Relaxed structures: Fm-3m NaBr(100) on Imma Zn2SnO4(100) [spinel (110)]

6 cells of NaBr(100) on 2 of Zn2SnO4(100), with [011] along [001]; the film is strained by +4.0% and −0.2% in the plane and −0.5% along its normal. The learned potential PET-MAD placed the film on the substrate, for up to three pairs of terminations. DFT then relaxed up to 6 Å on each side of the interface, with the rest of the substrate held and the rest of the film rigid, and the same atoms of each slab alone.

The interface (42 Br, 42 Na, 128 O, 32 Sn and 64 Zn atoms), relaxed in r2SCAN+rVV10:
308
Lattice="0 8.6596 0 -12.4719 0 0 0 0 57.6" pbc="T T F"
O -7.793 8.449 6.944
O -1.558 8.449 6.944
O -10.913 8.485 6.987
O -4.677 8.485 6.987
Zn -7.793 6.546 7.148
Zn -1.557 6.546 7.148
Sn -12.428 0.073 8.222
Sn -9.396 0.074 8.22
Sn -6.192 0.073 8.222
Sn -3.16 0.074 8.22
O -9.24 6.504 8.366
O -6.348 6.5 8.367
O -3.004 6.504 8.366
O -0.112 6.5 8.367
O -12.393 2.069 8.453
O -9.432 2.07 8.453
O -6.157 2.069 8.453
O -3.196 2.07 8.453
Zn -10.911 5.753 8.735
Zn -4.675 5.753 8.735
Zn -7.793 2.835 8.813
Zn -1.557 2.835 8.813
O -10.912 8.603 9.741
O -7.794 8.624 9.697
O -4.676 8.603 9.741
O -1.558 8.624 9.697
Zn -10.911 2.143 9.807
Zn -4.675 2.143 9.807
O -10.912 4.321 10.025
O -4.676 4.321 10.025
O -7.795 4.372 10.025
O -1.559 4.372 10.025
Zn -7.796 6.604 9.97
Zn -1.56 6.604 9.97
Zn -7.795 1.171 11.337
Zn -1.56 1.171 11.337
O -12.372 2.283 11.399
O -9.457 2.283 11.4
O -6.136 2.283 11.399
O -3.221 2.283 11.4
Sn -9.352 4.318 11.418
Sn -6.237 4.318 11.417
Sn -3.116 4.318 11.418
Sn -0.002 4.318 11.417
O -9.263 6.367 11.401
O -6.329 6.367 11.4
O -3.027 6.367 11.401
O -0.093 6.367 11.4
Zn -10.913 7.493 11.371
Zn -4.677 7.493 11.371
O -10.913 4.324 12.8
O -7.795 4.335 12.8
O -4.677 4.324 12.8
O -1.559 4.335 12.8
Zn -10.913 2.165 12.897
Zn -4.677 2.165 12.897
Zn -7.795 6.495 12.897
Zn -1.559 6.495 12.897
O -10.913 0.006 12.994
O -4.677 0.006 12.994
O -7.795 8.654 12.994
O -1.559 8.654 12.994
Sn -9.354 0 14.393
Sn -6.236 0 14.393
Sn -3.118 0 14.393
Sn 0 0 14.393
O -12.366 2.038 14.393
O -9.46 2.038 14.393
O -6.13 2.038 14.393
O -3.224 2.038 14.393
Zn -7.795 3.108 14.393
Zn -1.559 3.108 14.393
Zn -10.913 5.552 14.393
Zn -4.677 5.552 14.393
O -9.248 6.622 14.393
O -6.341 6.622 14.393
O -3.013 6.622 14.393
O -0.106 6.622 14.393
O -10.913 0.006 15.792
O -4.677 0.006 15.792
O -7.795 8.654 15.792
O -1.559 8.654 15.792
Zn -10.913 2.165 15.889
Zn -4.677 2.165 15.889
Zn -7.795 6.495 15.889
Zn -1.559 6.495 15.889
O -10.913 4.324 15.986
O -7.795 4.335 15.986
O -4.677 4.324 15.986
O -1.559 4.335 15.986
Zn -7.795 1.222 17.385
Zn -1.559 1.222 17.385
O -12.366 2.292 17.385
O -9.46 2.292 17.385
O -6.13 2.292 17.385
O -3.224 2.292 17.385
Sn -9.354 4.33 17.385
Sn -6.236 4.33 17.385
Sn -3.118 4.33 17.385
Sn 0 4.33 17.385
O -9.248 6.368 17.385
O -6.341 6.368 17.385
O -3.013 6.368 17.385
O -0.106 6.368 17.385
Zn -10.913 7.438 17.385
Zn -4.677 7.438 17.385
O -10.913 4.324 18.784
O -7.795 4.335 18.784
O -4.677 4.324 18.784
O -1.559 4.335 18.784
Zn -10.913 2.165 18.881
Zn -4.677 2.165 18.881
Zn -7.795 6.495 18.881
Zn -1.559 6.495 18.881
O -10.913 0.006 18.978
O -4.677 0.006 18.978
O -7.795 8.654 18.978
O -1.559 8.654 18.978
Sn -9.354 0 20.377
Sn -6.236 0 20.377
Sn -3.118 0 20.377
Sn 0 0 20.377
O -12.366 2.038 20.377
O -9.46 2.038 20.377
O -6.13 2.038 20.377
O -3.224 2.038 20.377
Zn -7.795 3.108 20.377
Zn -1.559 3.108 20.377
Zn -10.913 5.552 20.377
Zn -4.677 5.552 20.377
O -9.248 6.622 20.377
O -6.341 6.622 20.377
O -3.013 6.622 20.377
O -0.106 6.622 20.377
O -10.913 0.006 21.776
O -4.677 0.006 21.776
O -7.795 8.654 21.776
O -1.559 8.654 21.776
Zn -10.913 2.165 21.873
Zn -4.677 2.165 21.873
Zn -7.795 6.495 21.873
Zn -1.559 6.495 21.873
O -10.913 4.324 21.97
O -7.795 4.335 21.97
O -4.677 4.324 21.97
O -1.559 4.335 21.97
Zn -7.795 1.222 23.369
Zn -1.559 1.222 23.369
O -12.366 2.292 23.369
O -9.46 2.292 23.369
O -6.13 2.292 23.369
O -3.224 2.292 23.369
Sn -9.354 4.33 23.369
Sn -6.236 4.33 23.369
Sn -3.118 4.33 23.369
Sn 0 4.33 23.369
O -9.248 6.368 23.369
O -6.341 6.368 23.369
O -3.013 6.368 23.369
O -0.106 6.368 23.369
Zn -10.913 7.438 23.369
Zn -4.677 7.438 23.369
O -10.913 4.324 24.769
O -7.795 4.335 24.769
O -4.677 4.324 24.769
O -1.559 4.335 24.769
Zn -10.913 2.165 24.866
Zn -4.677 2.165 24.866
Zn -7.795 6.495 24.866
Zn -1.559 6.495 24.866
O -10.913 0.006 24.962
O -4.677 0.006 24.962
O -7.795 8.654 24.962
O -1.559 8.654 24.962
O -9.437 2.035 26.348
Sn -9.351 8.652 26.339
Sn -6.235 8.653 26.343
Sn -3.119 8.655 26.348
Sn -0.002 8.654 26.348
O -12.376 2.035 26.352
O -6.147 2.036 26.354
O -3.22 2.035 26.361
Zn -1.563 3.138 26.359
Zn -7.792 3.172 26.386
Zn -10.915 5.52 26.384
Zn -4.673 5.504 26.407
O -9.25 6.621 26.37
O -6.336 6.62 26.374
O -3.014 6.624 26.377
O -0.106 6.625 26.368
O -10.908 0.031 27.729
O -7.794 0.003 27.741
O -4.68 0.028 27.736
O -1.562 0.013 27.751
Zn -10.903 2.252 27.79
Zn -4.681 2.273 27.806
O -1.575 4.249 27.988
O -10.91 4.307 27.991
O -7.791 4.288 28.024
O -4.667 4.319 28.037
Zn -7.789 6.488 27.971
Zn -1.572 6.522 27.987
Zn -10.909 7.146 28.913
Zn -4.676 7.137 28.914
Zn -7.788 1.519 28.952
Zn -1.571 1.442 29.091
O -9.48 2.242 29.327
O -6.104 2.257 29.331
O -9.274 6.38 29.334
O -6.315 6.378 29.342
O -3.044 6.364 29.337
O -0.072 6.367 29.302
O -12.326 2.171 29.37
O -3.273 2.184 29.409
Sn -0.027 4.353 29.412
Sn -9.338 4.378 29.494
Sn -6.255 4.38 29.526
Sn -3.074 4.355 29.494
Zn -10.894 2.098 30.691
Zn -4.71 2.088 30.73
O -1.515 4.161 30.735
O -10.961 4.104 30.752
O -4.638 4.105 30.804
O -7.811 4.161 30.768
Na -0.013 4.226 32.62
Br -5.864 1.424 32.709
Br -10.149 1.393 32.806
Br -1.883 1.614 32.841
Na -8.036 7.911 32.827
Na -8.061 4.201 32.941
Na -3.729 4.197 32.92
Br -10.214 6.171 33.14
Br -5.905 6.144 33.162
Na -12.326 8.144 33.152
Na -3.826 8.126 33.211
Br -1.845 6.241 33.267
Na -1.821 1.79 35.87
Br -12.213 3.901 35.879
Br -8.059 3.878 35.878
Br -3.919 3.898 35.915
Br -8.06 8.343 35.876
Na -10.167 1.791 35.989
Na -5.963 1.774 35.98
Na -10.16 6.107 35.959
Na -5.982 6.115 35.98
Na -1.809 6.084 36.044
Br -12.208 8.322 36.02
Br -3.916 8.315 36.046
Br -10.142 1.782 38.889
Br -5.984 1.782 38.889
Br -1.827 1.782 38.889
Na -12.22 3.947 38.889
Na -8.063 3.947 38.889
Na -3.906 3.947 38.889
Br -10.142 6.112 38.889
Br -5.984 6.112 38.889
Br -1.827 6.112 38.889
Na -12.22 8.277 38.889
Na -8.063 8.277 38.889
Na -3.906 8.277 38.889
Na -10.142 1.782 41.819
Na -5.984 1.782 41.819
Na -1.827 1.782 41.819
Br -12.22 3.947 41.819
Br -8.063 3.947 41.819
Br -3.906 3.947 41.819
Na -10.142 6.112 41.819
Na -5.984 6.112 41.819
Na -1.827 6.112 41.819
Br -12.22 8.277 41.819
Br -8.063 8.277 41.819
Br -3.906 8.277 41.819
Br -10.142 1.782 44.748
Br -5.984 1.782 44.748
Br -1.827 1.782 44.748
Na -12.22 3.947 44.748
Na -8.063 3.947 44.748
Na -3.906 3.947 44.748
Br -10.142 6.112 44.748
Br -5.984 6.112 44.748
Br -1.827 6.112 44.748
Na -12.22 8.277 44.748
Na -8.063 8.277 44.748
Na -3.906 8.277 44.748
Na -10.132 1.786 47.7
Na -5.974 1.786 47.7
Na -1.817 1.786 47.7
Br -12.222 3.944 47.662
Br -8.064 3.944 47.662
Br -3.907 3.944 47.662
Na -10.132 6.115 47.7
Na -5.974 6.115 47.7
Na -1.817 6.115 47.7
Br -12.222 8.274 47.662
Br -8.064 8.274 47.662
Br -3.907 8.274 47.662
Na -12.216 3.945 50.543
Na -8.059 3.945 50.543
Na -3.902 3.945 50.543
Na -12.216 8.275 50.543
Na -8.059 8.275 50.543
Na -3.902 8.275 50.543
Br -10.14 1.778 50.666
Br -5.983 1.778 50.666
Br -1.825 1.778 50.666
Br -10.14 6.107 50.666
Br -5.983 6.107 50.666
Br -1.825 6.107 50.666

The strained slab of Fm-3m NaBr(100) alone (42 Br and 42 Na atoms), relaxed in r2SCAN+rVV10:
84
Lattice="0 8.6596 0 -12.4719 0 0 0 0 30.72" pbc="T T F"
Br -10.139 1.787 6.517
Br -5.988 1.796 6.519
Br -1.826 1.793 6.513
Br -10.13 6.119 6.516
Br -5.976 6.122 6.519
Br -1.819 6.124 6.517
Na -8.043 3.949 6.636
Na -12.213 3.955 6.637
Na -3.897 3.955 6.642
Na -12.206 8.287 6.641
Na -8.054 8.281 6.643
Na -3.899 8.291 6.637
Na -10.142 1.796 9.473
Na -5.984 1.797 9.476
Na -1.823 1.794 9.472
Br -12.224 3.958 9.513
Br -8.065 3.957 9.514
Br -3.906 3.956 9.519
Na -10.136 6.12 9.473
Na -5.985 6.126 9.476
Na -1.829 6.125 9.473
Br -12.22 8.29 9.517
Br -8.062 8.286 9.517
Br -3.905 8.29 9.514
Br -10.142 1.796 12.43
Br -5.984 1.796 12.43
Br -1.827 1.796 12.43
Na -12.22 3.96 12.43
Na -8.063 3.96 12.43
Na -3.906 3.96 12.43
Br -10.142 6.125 12.43
Br -5.984 6.125 12.43
Br -1.827 6.125 12.43
Na -12.22 8.29 12.43
Na -8.063 8.29 12.43
Na -3.906 8.29 12.43
Na -10.142 1.796 15.36
Na -5.984 1.796 15.36
Na -1.827 1.796 15.36
Br -12.22 3.96 15.36
Br -8.063 3.96 15.36
Br -3.906 3.96 15.36
Na -10.142 6.125 15.36
Na -5.984 6.125 15.36
Na -1.827 6.125 15.36
Br -12.22 8.29 15.36
Br -8.063 8.29 15.36
Br -3.906 8.29 15.36
Br -10.142 1.796 18.289
Br -5.984 1.796 18.289
Br -1.827 1.796 18.289
Na -12.22 3.96 18.289
Na -8.063 3.96 18.289
Na -3.906 3.96 18.289
Br -10.142 6.125 18.289
Br -5.984 6.125 18.289
Br -1.827 6.125 18.289
Na -12.22 8.29 18.289
Na -8.063 8.29 18.289
Na -3.906 8.29 18.289
Na -10.132 1.799 21.241
Na -5.974 1.799 21.241
Na -1.817 1.799 21.241
Br -12.222 3.957 21.203
Br -8.065 3.957 21.203
Br -3.907 3.957 21.203
Na -10.132 6.129 21.241
Na -5.974 6.129 21.241
Na -1.817 6.129 21.241
Br -12.222 8.287 21.203
Br -8.065 8.287 21.203
Br -3.907 8.287 21.203
Na -12.217 3.958 24.084
Na -8.059 3.958 24.084
Na -3.902 3.958 24.084
Na -12.217 8.288 24.084
Na -8.059 8.288 24.084
Na -3.902 8.288 24.084
Br -10.14 1.791 24.207
Br -5.983 1.791 24.207
Br -1.826 1.791 24.207
Br -10.14 6.12 24.207
Br -5.983 6.12 24.207
Br -1.826 6.12 24.207

The interface (42 Br, 42 Na, 128 O, 32 Sn and 64 Zn atoms), relaxed in r2SCAN+rVV10:
308
Lattice="0 8.6596 0 -12.4719 0 0 0 0 57.6" pbc="T T F"
O -6.434 6.796 6.782
O -0.198 6.796 6.782
O -11.803 1.798 6.975
O -5.567 1.798 6.975
Sn -12.334 8.655 7.415
Sn -6.098 8.655 7.415
Zn -11.736 5.498 7.57
Zn -5.5 5.498 7.57
O -7.718 8.602 8.573
O -1.482 8.602 8.573
Zn -10.824 1.905 8.657
Zn -4.588 1.905 8.657
O -10.956 4.312 8.699
O -4.72 4.312 8.699
O -10.816 8.512 8.677
O -4.58 8.512 8.677
O -7.754 4.628 8.766
O -1.518 4.628 8.766
Zn -7.844 6.718 8.866
Zn -1.608 6.718 8.866
O -9.438 2.311 10.009
O -3.202 2.311 10.009
Zn -7.787 1.179 10.075
Zn -1.551 1.179 10.075
O -12.353 2.265 10.129
O -6.117 2.265 10.129
Sn -9.338 4.346 10.062
Sn -3.102 4.346 10.062
Sn -6.271 4.283 10.18
Sn -0.035 4.283 10.18
O -6.296 6.345 10.211
O -0.06 6.345 10.211
O -9.282 6.373 10.212
O -3.046 6.373 10.212
Zn -10.916 7.447 10.239
Zn -4.68 7.447 10.239
O -10.888 4.298 11.511
O -4.652 4.298 11.511
Zn -10.901 2.182 11.643
Zn -4.665 2.182 11.643
O -7.83 4.304 11.554
O -1.594 4.304 11.554
Zn -7.792 6.451 11.69
Zn -1.556 6.451 11.69
O -7.799 8.648 11.745
O -1.563 8.648 11.745
O -10.909 0.047 11.776
O -4.673 0.047 11.776
Sn -9.354 0 13.143
Sn -6.236 0 13.143
Sn -3.118 0 13.143
Sn 0 0 13.143
O -12.366 2.038 13.143
O -9.46 2.038 13.143
O -6.13 2.038 13.143
O -3.224 2.038 13.143
Zn -7.795 3.108 13.143
Zn -1.559 3.108 13.143
Zn -10.913 5.552 13.143
Zn -4.677 5.552 13.143
O -9.248 6.622 13.143
O -6.341 6.622 13.143
O -3.013 6.622 13.143
O -0.106 6.622 13.143
O -10.913 0.006 14.543
O -4.677 0.006 14.543
O -7.795 8.654 14.543
O -1.559 8.654 14.543
Zn -10.913 2.165 14.64
Zn -4.677 2.165 14.64
Zn -7.795 6.495 14.64
Zn -1.559 6.495 14.64
O -10.913 4.324 14.736
O -7.795 4.335 14.736
O -4.677 4.324 14.736
O -1.559 4.335 14.736
Zn -7.795 1.222 16.136
Zn -1.559 1.222 16.136
O -12.366 2.292 16.136
O -9.46 2.292 16.136
O -6.13 2.292 16.136
O -3.224 2.292 16.136
Sn -9.354 4.33 16.136
Sn -6.236 4.33 16.136
Sn -3.118 4.33 16.136
Sn 0 4.33 16.136
O -9.248 6.368 16.136
O -6.341 6.368 16.136
O -3.013 6.368 16.136
O -0.106 6.368 16.136
Zn -10.913 7.438 16.136
Zn -4.677 7.438 16.136
O -10.913 4.324 17.535
O -7.795 4.335 17.535
O -4.677 4.324 17.535
O -1.559 4.335 17.535
Zn -10.913 2.165 17.632
Zn -4.677 2.165 17.632
Zn -7.795 6.495 17.632
Zn -1.559 6.495 17.632
O -10.913 0.006 17.729
O -4.677 0.006 17.729
O -7.795 8.654 17.729
O -1.559 8.654 17.729
Sn -9.354 0 19.128
Sn -6.236 0 19.128
Sn -3.118 0 19.128
Sn 0 0 19.128
O -12.366 2.038 19.128
O -9.46 2.038 19.128
O -6.13 2.038 19.128
O -3.224 2.038 19.128
Zn -7.795 3.108 19.128
Zn -1.559 3.108 19.128
Zn -10.913 5.552 19.128
Zn -4.677 5.552 19.128
O -9.248 6.622 19.128
O -6.341 6.622 19.128
O -3.013 6.622 19.128
O -0.106 6.622 19.128
O -10.913 0.006 20.527
O -4.677 0.006 20.527
O -7.795 8.654 20.527
O -1.559 8.654 20.527
Zn -10.913 2.165 20.624
Zn -4.677 2.165 20.624
Zn -7.795 6.495 20.624
Zn -1.559 6.495 20.624
O -10.913 4.324 20.721
O -7.795 4.335 20.721
O -4.677 4.324 20.721
O -1.559 4.335 20.721
Zn -7.795 1.222 22.12
Zn -1.559 1.222 22.12
O -12.366 2.292 22.12
O -9.46 2.292 22.12
O -6.13 2.292 22.12
O -3.224 2.292 22.12
Sn -9.354 4.33 22.12
Sn -6.236 4.33 22.12
Sn -3.118 4.33 22.12
Sn 0 4.33 22.12
O -9.248 6.368 22.12
O -6.341 6.368 22.12
O -3.013 6.368 22.12
O -0.106 6.368 22.12
Zn -10.913 7.438 22.12
Zn -4.677 7.438 22.12
O -10.913 4.324 23.519
O -7.795 4.335 23.519
O -4.677 4.324 23.519
O -1.559 4.335 23.519
Zn -10.913 2.165 23.616
Zn -4.677 2.165 23.616
Zn -7.795 6.495 23.616
Zn -1.559 6.495 23.616
O -10.913 0.006 23.713
O -4.677 0.006 23.713
O -7.795 8.654 23.713
O -1.559 8.654 23.713
Sn -9.354 0 25.112
Sn -6.236 0 25.112
Sn -3.118 0 25.112
Sn 0 0 25.112
O -12.366 2.038 25.112
O -9.46 2.038 25.112
O -6.13 2.038 25.112
O -3.224 2.038 25.112
Zn -7.795 3.108 25.112
Zn -1.559 3.108 25.112
Zn -10.913 5.552 25.112
Zn -4.677 5.552 25.112
O -9.248 6.622 25.112
O -6.341 6.622 25.112
O -3.013 6.622 25.112
O -0.106 6.622 25.112
O -10.922 0.015 26.503
O -4.688 0.015 26.504
O -7.787 8.631 26.488
O -1.551 8.633 26.484
Zn -10.935 2.217 26.564
Zn -4.702 2.22 26.552
Zn -7.76 6.461 26.58
Zn -1.53 6.461 26.589
O -10.983 4.346 26.729
O -7.74 4.334 26.726
O -1.49 4.336 26.744
O -4.737 4.358 26.726
Zn -1.579 1.241 28.042
O -9.463 2.289 28.036
O -3.217 2.312 27.988
Sn -9.37 4.338 28.011
Sn -3.119 4.362 28.02
O -9.234 6.373 28.03
Zn -7.804 1.226 28.055
O -12.383 2.309 28.147
O -6.15 2.305 28.133
O -3.013 6.39 28.057
Zn -10.899 7.431 28.112
Zn -4.675 7.464 28.146
Sn -6.234 4.322 28.24
O -6.327 6.345 28.247
O -0.088 6.342 28.215
Sn -12.465 4.322 28.296
Zn -11.001 1.796 29.405
Zn -4.644 1.897 29.369
O -4.582 4.129 29.528
O -10.779 4.227 29.541
O -7.89 4.388 29.527
Zn -7.854 6.737 29.48
Zn -1.501 6.786 29.499
O -7.708 0.11 29.611
O -1.518 0.14 29.58
O -1.684 4.363 29.552
O -10.815 8.539 29.673
O -4.643 8.646 29.69
Sn -3.034 0.025 30.846
Zn -9.185 3.712 30.822
Sn -9.228 0.082 30.853
Zn -3.059 3.897 30.893
O -9.908 1.962 31.128
O -2.483 6.821 31.173
O -3.405 1.981 31.257
O -8.776 6.851 31.276
Na -6.746 6.67 32.585
Na -5.69 2.171 32.856
Na -10.397 6.316 32.856
Br -8.244 4.201 33.08
Br -0.01 4.25 33.084
Br -4.072 4.529 33.085
Br -12.378 8.633 33.147
Na -2.031 2.115 33.245
Na -1.863 6.464 33.244
Na -10.538 2.166 33.308
Br -8.069 0.472 33.377
Br -4.24 8.421 33.39
Br -10.295 6.475 35.997
Br -6.115 2.213 36.09
Br -2.031 2.159 36.114
Na -12.403 4.337 36.066
Na -8.229 4.311 36.117
Na -4.108 4.372 36.119
Br -6.215 6.469 36.073
Na -12.383 8.629 36.073
Br -10.336 2.179 36.173
Br -2.002 6.481 36.155
Na -4.127 8.634 36.209
Na -8.227 8.653 36.184
Br -12.402 -0.001 39.048
Br -8.245 -0.001 39.048
Br -4.088 -0.001 39.048
Na -10.324 2.164 39.048
Na -6.166 2.164 39.048
Na -2.009 2.164 39.048
Br -12.402 4.329 39.048
Br -8.245 4.329 39.048
Br -4.088 4.329 39.048
Na -10.324 6.494 39.048
Na -6.166 6.494 39.048
Na -2.009 6.494 39.048
Na -12.402 -0.001 41.977
Na -8.245 -0.001 41.977
Na -4.088 -0.001 41.977
Br -10.324 2.164 41.977
Br -6.166 2.164 41.977
Br -2.009 2.164 41.977
Na -12.402 4.329 41.977
Na -8.245 4.329 41.977
Na -4.088 4.329 41.977
Br -10.324 6.494 41.977
Br -6.166 6.494 41.977
Br -2.009 6.494 41.977
Br -12.402 -0.001 44.907
Br -8.245 -0.001 44.907
Br -4.088 -0.001 44.907
Na -10.324 2.164 44.907
Na -6.166 2.164 44.907
Na -2.009 2.164 44.907
Br -12.402 4.329 44.907
Br -8.245 4.329 44.907
Br -4.088 4.329 44.907
Na -10.324 6.494 44.907
Na -6.166 6.494 44.907
Na -2.009 6.494 44.907
Br -10.325 2.161 47.821
Br -6.168 2.161 47.821
Br -2.01 2.161 47.821
Br -10.325 6.491 47.821
Br -6.168 6.491 47.821
Br -2.01 6.491 47.821
Na -12.392 0.003 47.859
Na -8.235 0.003 47.859
Na -4.078 0.003 47.859
Na -12.392 4.333 47.859
Na -8.235 4.333 47.859
Na -4.078 4.333 47.859
Na -10.32 2.162 50.702
Na -6.163 2.162 50.702
Na -2.005 2.162 50.702
Na -10.32 6.492 50.702
Na -6.163 6.492 50.702
Na -2.005 6.492 50.702
Br -12.401 4.324 50.825
Br -8.243 4.324 50.825
Br -4.086 4.324 50.825
Br -12.401 8.654 50.825
Br -8.243 8.654 50.825
Br -4.086 8.654 50.825
